Relaxed structures from a DFT study of Mn on Si's site in Si2N2O (Cmc21)

They can include metastable forms and reference structures, such as a clean host or a free molecule. Learned potentials proposed many of the starting structures, and made any amorphous part.

A periodic cell (MnN64O32Si63, charge -2, net moment 5 μB), relaxed in DD-r2SCAN (31.1% exact exchange):
160
Lattice="-4.4162 -8.2106 -9.6588 4.4162 8.2106 -9.6588 13.2486 2.7369 0" pbc="T T T"
N 6.372 2.067 -17.65
N 11.31 2.063 -17.656
N 1.908 -0.679 -17.644
O 8.851 1.122 -17.178
O 13.242 3.88 -17.103
Si 1.558 0.823 -16.877
Si 7.293 0.821 -16.91
Si 10.413 0.807 -16.91
Si 11.67 3.559 -16.873
N 10.789 0.64 -15.268
N 2.464 -2.057 -15.228
N 1.996 0.684 -15.233
N 6.961 0.697 -15.236
N 2.508 3.402 -15.225
N 6.338 3.444 -15.237
N 11.266 3.41 -15.232
O 4.49 1.58 -14.865
O 8.799 4.356 -14.947
O 0.008 -1.084 -14.817
O 8.834 -1.166 -14.747
Si 1.55 -0.796 -14.48
Si 7.285 -0.816 -14.486
Si 10.397 -0.835 -14.482
Si 2.953 1.904 -14.494
Si 6.02 1.929 -14.507
Si 11.679 1.903 -14.467
Si 7.291 4.677 -14.521
Si 10.334 4.675 -14.498
N 11.375 1.88 -12.863
N 10.456 4.914 -12.886
N 2.465 -3.411 -12.819
N 6.347 -3.415 -12.826
N 10.698 -0.762 -12.804
N 1.961 -0.665 -12.829
N 6.897 -0.668 -12.826
N 2.838 2.03 -12.801
N 6.362 2.078 -12.834
N 7.001 4.815 -12.834
N 15.219 7.499 -12.811
O 13.592 4.246 -12.607
O -0.016 -4.36 -12.312
O 4.419 -1.61 -12.317
O 8.843 1.118 -12.291
O 4.507 4.031 -12.271
O 8.767 6.867 -12.172
Si -1.584 -4.679 -12.069
Si 1.551 -4.65 -12.071
Si 2.85 -1.904 -12.078
Si 5.982 -1.91 -12.08
Si 7.287 0.833 -12.075
Si 10.431 0.803 -12.076
Si 1.691 0.906 -12.134
Si 2.969 3.569 -12.072
Si 6.049 3.596 -12.078
Mn 11.841 3.687 -12.065
Si 7.262 6.336 -12.057
Si 10.305 6.331 -12.073
N -1.938 -4.819 -10.399
N 1.925 -4.792 -10.407
N 6.873 -4.801 -10.419
N 2.488 -2.051 -10.414
N 6.349 -2.06 -10.417
N 1.961 0.68 -10.433
N 6.898 0.675 -10.416
N 10.771 0.658 -10.386
N 2.524 3.415 -10.419
N 6.391 3.406 -10.412
N 6.839 6.136 -10.406
N 10.745 6.165 -10.398
N 11.334 8.897 -10.403
N 15.184 8.88 -10.412
N 11.358 3.424 -10.146
O 0.007 -6.623 -9.877
O 4.406 -3.872 -9.895
O 0.006 -1.194 -9.862
O 8.831 -1.162 -9.889
O 4.434 1.604 -9.868
O 8.827 4.386 -9.873
O 4.395 7.092 -9.901
O 13.254 7.065 -9.886
Si -1.561 -6.313 -9.65
Si 1.573 -6.299 -9.654
Si 5.972 -3.559 -9.661
Si 2.842 -3.549 -9.662
Si 1.55 -0.81 -9.681
Si 7.272 -0.824 -9.667
Si 10.397 -0.829 -9.651
Si 2.862 1.907 -9.661
Si 6 1.916 -9.658
Si 11.68 7.373 -9.662
Si 14.822 7.369 -9.672
Si 16.081 10.128 -9.657
Si 11.686 1.913 -9.613
Si 10.41 4.646 -9.623
Si 7.274 4.66 -9.647
Si 5.958 7.384 -9.647
N -1.937 -6.168 -7.99
N 2.463 -3.4 -8.002
N 6.358 -3.413 -8.01
N 1.932 -0.659 -8.009
N 6.886 -0.667 -8.013
N 10.749 -0.712 -7.975
N 2.472 2.058 -7.999
N 6.374 2.065 -7.993
N 6.891 4.804 -7.982
N 11.309 7.536 -7.988
N 15.202 7.521 -8.013
N 11.359 1.992 -7.909
N 10.708 4.81 -7.926
O -0.004 -4.352 -7.496
O 4.409 -1.597 -7.513
O 8.84 1.118 -7.474
O 4.421 3.855 -7.479
O 13.229 3.894 -7.458
O 8.81 6.66 -7.456
Si 2.844 -1.896 -7.258
Si 5.977 -1.911 -7.263
Si 11.659 3.55 -7.252
Si -1.565 -4.67 -7.237
Si 1.561 -4.645 -7.245
Si 1.541 0.829 -7.249
Si 7.276 0.816 -7.24
Si 10.4 0.79 -7.213
Si 2.854 3.551 -7.243
Si 5.987 3.558 -7.237
Si 7.253 6.308 -7.228
Si 10.372 6.315 -7.222
N 2.463 -2.035 -5.593
N 6.359 -2.047 -5.625
N 1.924 0.678 -5.582
N 6.908 0.674 -5.578
N 2.486 3.397 -5.579
N 6.349 3.411 -5.573
N 11.295 3.416 -5.57
N 10.744 6.179 -5.555
N 10.743 0.652 -5.544
O -0.025 -1.138 -5.097
O 4.423 1.586 -5.064
O 8.82 4.346 -5.055
O 8.832 -1.153 -5.044
Si 10.395 -0.86 -4.804
Si 1.532 -0.82 -4.837
Si 7.26 -0.845 -4.818
Si 2.856 1.898 -4.827
Si 5.988 1.904 -4.824
Si 11.662 1.909 -4.836
Si 7.254 4.66 -4.823
Si 10.387 4.66 -4.831
N 1.861 -0.697 -3.166
N 6.872 -0.66 -3.165
N 2.494 2.019 -3.16
N 11.317 2.049 -3.163
N 6.365 2.067 -3.162
O 8.846 1.112 -2.664
O 13.236 3.894 -2.634
Si 1.547 0.81 -2.411
Si 7.275 0.816 -2.416
Si 10.409 0.796 -2.419
Si 11.674 3.555 -2.418
N 1.935 0.664 -0.749

A periodic cell (MnN64O32Si63, net moment 3 μB), relaxed in r2SCAN:
160
Lattice="-4.4423 -8.2515 -9.7119 4.4423 8.2515 -9.7119 13.327 2.7505 0" pbc="T T T"
N 1.932 -0.682 -17.747
N 6.388 2.067 -17.746
N 11.39 2.071 -17.747
O 8.892 1.16 -17.253
O 13.331 3.917 -17.233
Si 1.575 0.831 -16.988
Si 7.323 0.828 -16.995
Si 10.461 0.83 -16.996
Si 11.759 3.583 -16.995
N 2.504 -2.072 -15.321
N 1.967 0.685 -15.319
N 6.974 0.688 -15.316
N 10.833 0.683 -15.321
N 2.515 3.432 -15.316
N 6.387 3.443 -15.323
N 11.387 3.432 -15.321
O 4.477 1.584 -14.887
O 8.883 4.342 -14.864
O 0.013 -1.154 -14.821
O 8.892 -1.166 -14.81
Si 1.585 -0.823 -14.569
Si 7.323 -0.827 -14.562
Si 10.461 -0.827 -14.564
Si 2.92 1.923 -14.581
Si 6.033 1.927 -14.578
Si 11.771 1.925 -14.573
Si 7.322 4.683 -14.578
Si 10.448 4.672 -14.584
N 2.504 -3.44 -12.892
N 6.383 -3.435 -12.889
N 1.971 -0.687 -12.901
N 6.949 -0.68 -12.889
N 10.821 -0.683 -12.884
N 11.406 2.025 -12.885
N 2.662 2.064 -12.887
N 6.373 2.074 -12.896
N 6.982 4.822 -12.897
N 10.758 4.841 -12.909
N 15.269 7.555 -12.885
O 13.492 4.043 -12.683
O -0.001 -4.343 -12.388
O 4.449 -1.597 -12.386
O 8.878 1.173 -12.381
O 4.476 3.994 -12.382
O 8.875 6.712 -12.355
Si 1.653 0.854 -12.195
Si -1.571 -4.676 -12.134
Si 1.57 -4.677 -12.138
Si 2.88 -1.93 -12.141
Si 6.019 -1.923 -12.137
Si 7.305 0.834 -12.137
Si 10.438 0.819 -12.113
Si 2.92 3.596 -12.138
Si 6.031 3.594 -12.143
Mn 11.862 3.611 -12.119
Si 7.309 6.34 -12.136
Si 10.439 6.342 -12.123
N -1.939 -4.825 -10.459
N 1.938 -4.821 -10.463
N 6.936 -4.818 -10.463
N 2.493 -2.064 -10.47
N 6.378 -2.067 -10.463
N 1.919 0.698 -10.493
N 6.942 0.683 -10.464
N 2.522 3.44 -10.469
N 6.375 3.429 -10.465
N 6.916 6.184 -10.468
N 10.83 6.171 -10.454
N 11.394 8.928 -10.46
N 15.261 8.934 -10.463
N 10.81 0.662 -10.444
N 11.305 3.394 -10.376
O 0.004 -6.669 -9.96
O 4.435 -3.904 -9.962
O 8.877 -1.177 -9.957
O -0.018 -1.148 -9.973
O 4.436 1.576 -9.954
O 8.853 4.371 -9.96
O 4.432 7.099 -9.962
O 13.333 7.077 -9.957
Si -1.566 -6.337 -9.709
Si 1.575 -6.334 -9.709
Si 2.864 -3.575 -9.713
Si 6.007 -3.578 -9.71
Si 1.556 -0.818 -9.731
Si 7.309 -0.83 -9.71
Si 10.445 -0.849 -9.697
Si 2.865 1.923 -9.719
Si 6.006 1.919 -9.709
Si 11.735 1.894 -9.677
Si 7.285 4.679 -9.709
Si 10.418 4.673 -9.683
Si 6.001 7.427 -9.709
Si 11.763 7.414 -9.705
Si 14.903 7.419 -9.713
Si 16.19 10.175 -9.711
N 1.929 -0.674 -8.054
N -1.934 -6.187 -8.035
N 2.496 -3.427 -8.041
N 6.379 -3.432 -8.037
N 6.941 -0.68 -8.038
N 10.812 -0.697 -8.024
N 11.405 2.038 -7.996
N 2.489 2.071 -8.045
N 6.38 2.067 -8.035
N 6.931 4.821 -8.033
N 10.799 4.813 -8.011
N 11.391 7.565 -8.03
N 15.27 7.57 -8.038
O 0.001 -4.34 -7.538
O 4.436 -1.584 -7.544
O 8.883 1.158 -7.528
O 4.439 3.903 -7.534
O 13.314 3.918 -7.536
O 8.88 6.669 -7.531
Si -1.567 -4.677 -7.28
Si 1.572 -4.67 -7.285
Si 2.864 -1.912 -7.294
Si 6.006 -1.918 -7.288
Si 1.558 0.833 -7.29
Si 7.311 0.828 -7.28
Si 10.448 0.814 -7.262
Si 2.868 3.577 -7.285
Si 6.009 3.577 -7.279
Si 11.747 3.572 -7.273
Si 7.31 6.331 -7.282
Si 10.449 6.334 -7.27
N 2.501 -2.057 -5.617
N 6.379 -2.064 -5.617
N 1.931 0.687 -5.614
N 6.946 0.679 -5.604
N 10.814 0.674 -5.59
N 2.506 3.434 -5.608
N 6.379 3.429 -5.605
N 11.386 3.432 -5.597
N 10.822 6.19 -5.598
O -0.005 -1.164 -5.11
O 8.884 -1.171 -5.101
O 4.44 1.584 -5.103
O 8.885 4.34 -5.104
Si 1.563 -0.825 -4.86
Si 7.314 -0.836 -4.851
Si 2.869 1.92 -4.857
Si 6.011 1.916 -4.852
Si 7.313 4.669 -4.856
Si 10.454 4.673 -4.85
Si 10.454 -0.843 -4.845
Si 11.752 1.916 -4.85
N 1.929 -0.681 -3.185
N 6.945 -0.687 -3.175
N 2.499 2.068 -3.181
N 6.379 2.062 -3.177
N 11.39 2.061 -3.174
O 8.886 1.154 -2.681
O 13.323 3.914 -2.671
Si 1.566 0.829 -2.427
Si 7.316 0.824 -2.425
Si 10.455 0.82 -2.427
Si 11.753 3.576 -2.424
N 1.939 0.682 -0.753

A periodic cell (MnN64O32Si63, charge -1, net moment 4 μB), relaxed in r2SCAN:
160
Lattice="-4.4423 -8.2515 -9.7119 4.4423 8.2515 -9.7119 13.327 2.7505 0" pbc="T T T"
N 1.926 -0.683 -17.743
N 6.397 2.074 -17.744
N 11.386 2.073 -17.739
O 8.899 1.156 -17.254
O 13.326 3.916 -17.214
Si 1.571 0.83 -16.98
Si 7.331 0.829 -16.996
Si 10.469 0.824 -16.984
Si 11.75 3.581 -16.964
N 2.51 -2.071 -15.32
N 1.994 0.685 -15.322
N 6.985 0.694 -15.316
N 10.844 0.667 -15.319
N 2.52 3.431 -15.313
N 11.372 3.429 -15.298
N 6.39 3.453 -15.32
O 0.025 -1.135 -14.891
O 4.496 1.591 -14.896
O 8.883 4.361 -14.917
O 8.887 -1.177 -14.837
Si 1.581 -0.818 -14.574
Si 7.326 -0.826 -14.566
Si 10.457 -0.838 -14.562
Si 2.939 1.923 -14.578
Si 6.049 1.935 -14.577
Si 7.338 4.692 -14.584
Si 10.445 4.693 -14.55
Si 11.782 1.915 -14.541
N 2.501 -3.436 -12.891
N 6.384 -3.432 -12.891
N 1.977 -0.688 -12.909
N 6.959 -0.677 -12.891
N 10.775 -0.744 -12.877
N 11.503 1.921 -12.881
N 2.712 2.058 -12.882
N 6.397 2.079 -12.897
N 7.009 4.83 -12.896
N 10.69 4.908 -12.913
N 15.282 7.553 -12.881
O 13.543 4.081 -12.772
O -0.011 -4.349 -12.388
O 4.454 -1.598 -12.387
O 8.909 1.162 -12.382
O 4.497 4.008 -12.38
O 8.845 6.818 -12.3
Si 1.648 0.864 -12.219
Si -1.582 -4.694 -12.135
Si 1.562 -4.67 -12.138
Si 2.881 -1.924 -12.145
Si 6.024 -1.918 -12.139
Si 7.34 0.838 -12.14
Si 10.489 0.806 -12.133
Si 2.942 3.594 -12.14
Si 6.053 3.601 -12.146
Mn 11.925 3.623 -12.083
Si 7.306 6.356 -12.128
Si 10.408 6.359 -12.135
N -1.939 -4.839 -10.457
N 1.932 -4.813 -10.462
N 6.926 -4.818 -10.465
N 2.495 -2.058 -10.474
N 6.381 -2.066 -10.464
N 1.912 0.701 -10.506
N 6.953 0.684 -10.469
N 2.531 3.442 -10.471
N 6.382 3.427 -10.466
N 6.89 6.177 -10.466
N 11.406 8.942 -10.456
N 15.261 8.935 -10.46
N 10.819 0.649 -10.444
N 10.809 6.193 -10.449
N 11.305 3.397 -10.329
O 4.433 -3.898 -9.959
O 8.88 -1.189 -9.95
O 4.439 1.573 -9.953
O 4.422 7.109 -9.956
O 13.331 7.08 -9.954
O 0.008 -6.673 -9.947
O -0.018 -1.164 -9.949
O 8.849 4.388 -9.95
Si -1.565 -6.345 -9.705
Si 1.579 -6.33 -9.706
Si 2.861 -3.567 -9.714
Si 6.007 -3.575 -9.706
Si 10.451 -0.851 -9.7
Si 1.548 -0.813 -9.738
Si 7.315 -0.829 -9.713
Si 2.863 1.918 -9.727
Si 6.011 1.916 -9.714
Si 11.728 1.901 -9.678
Si 7.284 4.682 -9.706
Si 10.424 4.678 -9.69
Si 5.992 7.424 -9.703
Si 11.755 7.415 -9.709
Si 14.903 7.418 -9.714
Si 16.18 10.18 -9.701
N 1.934 -0.668 -8.059
N 2.485 2.068 -8.051
N -1.937 -6.192 -8.033
N 2.49 -3.42 -8.043
N 6.384 -3.434 -8.037
N 6.936 -0.676 -8.046
N 10.81 -0.705 -8.02
N 11.41 2.026 -7.982
N 6.384 2.068 -8.038
N 6.926 4.823 -8.03
N 10.79 4.82 -8.003
N 11.39 7.57 -8.028
N 15.273 7.567 -8.04
O 4.437 -1.585 -7.552
O 0.001 -4.348 -7.536
O 8.884 1.151 -7.529
O 4.437 3.894 -7.534
O 13.309 3.919 -7.53
O 8.875 6.68 -7.531
Si -1.569 -4.682 -7.278
Si 1.574 -4.666 -7.282
Si 2.865 -1.906 -7.297
Si 6.01 -1.919 -7.289
Si 1.553 0.833 -7.293
Si 7.312 0.826 -7.281
Si 10.451 0.808 -7.26
Si 2.865 3.572 -7.286
Si 6.009 3.575 -7.28
Si 11.737 3.571 -7.281
Si 7.307 6.333 -7.28
Si 10.445 6.338 -7.272
N 2.495 -2.051 -5.62
N 6.389 -2.056 -5.632
N 1.929 0.683 -5.617
N 6.952 0.684 -5.606
N 10.807 0.671 -5.584
N 2.504 3.421 -5.61
N 6.378 3.431 -5.606
N 11.381 3.435 -5.598
N 10.81 6.199 -5.594
O -0.015 -1.164 -5.126
O 8.885 -1.167 -5.088
O 4.445 1.58 -5.107
O 8.882 4.336 -5.097
Si 1.552 -0.828 -4.863
Si 2.872 1.91 -4.857
Si 6.016 1.915 -4.851
Si 11.745 1.919 -4.855
Si 7.31 4.672 -4.855
Si 10.452 4.677 -4.852
Si 7.309 -0.837 -4.844
Si 10.454 -0.847 -4.839
N 1.893 -0.693 -3.184
N 6.934 -0.661 -3.175
N 2.514 2.04 -3.179
N 6.385 2.074 -3.177
N 11.394 2.063 -3.175
O 8.893 1.159 -2.681
O 13.32 3.927 -2.66
Si 1.562 0.821 -2.425
Si 7.319 0.833 -2.425
Si 10.461 0.819 -2.425
Si 11.751 3.578 -2.423
N 1.94 0.674 -0.752

A periodic cell (MnN64O32Si63, charge -2, net moment 5 μB), relaxed in r2SCAN:
160
Lattice="-4.4423 -8.2515 -9.7119 4.4423 8.2515 -9.7119 13.327 2.7505 0" pbc="T T T"
N 11.386 2.07 -17.751
N 1.915 -0.685 -17.739
N 6.402 2.076 -17.745
O 8.903 1.146 -17.279
O 13.321 3.915 -17.208
Si 1.566 0.829 -16.97
Si 7.337 0.828 -17.001
Si 10.472 0.813 -17.001
Si 11.742 3.578 -16.966
N 2.487 -2.064 -15.31
N 10.846 0.647 -15.348
N 1.999 0.69 -15.315
N 7.006 0.703 -15.316
N 2.529 3.422 -15.307
N 11.34 3.428 -15.315
N 6.369 3.462 -15.318
O 8.854 4.358 -15.023
O 0.008 -1.106 -14.904
O 4.513 1.572 -14.947
O 8.886 -1.187 -14.836
Si 1.557 -0.802 -14.558
Si 7.329 -0.821 -14.564
Si 10.457 -0.839 -14.561
Si 2.968 1.913 -14.572
Si 6.052 1.937 -14.584
Si 7.337 4.697 -14.597
Si 10.399 4.693 -14.571
Si 11.75 1.914 -14.543
N 2.487 -3.428 -12.887
N 6.378 -3.433 -12.893
N 10.755 -0.764 -12.871
N 1.961 -0.668 -12.895
N 6.945 -0.673 -12.893
N 11.449 1.896 -12.927
N 2.844 2.038 -12.868
N 6.391 2.086 -12.901
N 7.044 4.836 -12.901
N 10.529 4.923 -12.946
N 15.3 7.536 -12.879
O 13.651 4.278 -12.676
O -0.016 -4.363 -12.388
O 4.445 -1.599 -12.395
O 8.895 1.143 -12.368
O 4.528 4.061 -12.349
O 8.825 6.905 -12.257
Si 1.681 0.912 -12.198
Si -1.592 -4.698 -12.135
Si 1.559 -4.671 -12.137
Si 2.867 -1.91 -12.144
Si 6.015 -1.917 -12.145
Si 7.331 0.839 -12.14
Si 10.49 0.812 -12.142
Si 2.981 3.586 -12.138
Si 6.078 3.614 -12.143
Mn 11.908 3.694 -12.127
Si 7.311 6.368 -12.123
Si 10.372 6.357 -12.139
N -1.942 -4.839 -10.454
N 1.93 -4.813 -10.462
N 6.924 -4.822 -10.472
N 2.511 -2.058 -10.469
N 6.379 -2.067 -10.471
N 1.96 0.686 -10.487
N 6.945 0.681 -10.47
N 2.543 3.433 -10.472
N 6.418 3.426 -10.465
N 6.894 6.17 -10.46
N 10.798 6.199 -10.45
N 11.407 8.943 -10.458
N 15.267 8.926 -10.467
N 10.827 0.666 -10.441
N 11.441 3.446 -10.21
O 4.433 -3.909 -9.959
O 8.883 -1.183 -9.952
O 4.424 7.108 -9.965
O 0.007 -6.671 -9.941
O 0.007 -1.222 -9.919
O 4.458 1.594 -9.932
O 8.882 4.381 -9.939
O 13.331 7.085 -9.95
Si -1.569 -6.344 -9.703
Si 1.58 -6.332 -9.706
Si 2.861 -3.567 -9.715
Si 6.007 -3.578 -9.714
Si 1.557 -0.816 -9.732
Si 7.317 -0.829 -9.718
Si 10.457 -0.832 -9.704
Si 2.878 1.914 -9.714
Si 6.031 1.924 -9.71
Si 11.759 1.924 -9.668
Si 7.322 4.68 -9.7
Si 10.473 4.666 -9.679
Si 5.994 7.418 -9.7
Si 11.749 7.408 -9.714
Si 14.906 7.404 -9.724
Si 16.181 10.176 -9.709
N 6.389 -3.432 -8.051
N 6.935 -0.673 -8.053
N 15.282 7.557 -8.053
N -1.941 -6.199 -8.032
N 2.486 -3.419 -8.043
N 1.938 -0.665 -8.049
N 10.806 -0.715 -8.017
N 11.432 2.004 -7.954
N 2.495 2.066 -8.039
N 6.402 2.073 -8.034
N 6.942 4.826 -8.024
N 10.766 4.831 -7.97
N 11.384 7.571 -8.029
O 4.437 -1.589 -7.56
O -0.004 -4.356 -7.545
O 8.892 1.143 -7.523
O 4.447 3.894 -7.529
O 13.309 3.93 -7.506
O 8.864 6.709 -7.507
Si -1.573 -4.689 -7.276
Si 1.569 -4.666 -7.284
Si 2.864 -1.904 -7.296
Si 6.012 -1.92 -7.3
Si 1.55 0.835 -7.287
Si 7.321 0.823 -7.278
Si 10.46 0.799 -7.253
Si 2.872 3.571 -7.281
Si 6.02 3.578 -7.277
Si 11.731 3.57 -7.291
Si 7.3 6.34 -7.267
Si 10.433 6.346 -7.262
N 6.389 -2.057 -5.65
N 2.487 -2.044 -5.62
N 1.929 0.683 -5.609
N 6.955 0.679 -5.605
N 10.801 0.659 -5.573
N 2.508 3.417 -5.606
N 6.38 3.43 -5.601
N 11.371 3.435 -5.598
N 10.801 6.211 -5.583
O -0.023 -1.161 -5.131
O 8.885 -1.174 -5.084
O 4.449 1.578 -5.102
O 8.873 4.35 -5.091
Si 1.542 -0.826 -4.861
Si 2.875 1.907 -4.853
Si 6.022 1.912 -4.85
Si 11.735 1.918 -4.861
Si 10.447 4.682 -4.856
Si 7.305 -0.851 -4.844
Si 10.456 -0.864 -4.831
Si 7.3 4.682 -4.849
N 1.869 -0.702 -3.18
N 6.924 -0.669 -3.179
N 2.516 2.029 -3.175
N 6.394 2.075 -3.177
N 11.392 2.058 -3.178
O 8.898 1.136 -2.686
O 13.316 3.93 -2.659
Si 1.556 0.816 -2.424
Si 7.319 0.821 -2.428
Si 10.468 0.803 -2.431
Si 11.746 3.575 -2.43
N 1.939 0.671 -0.75
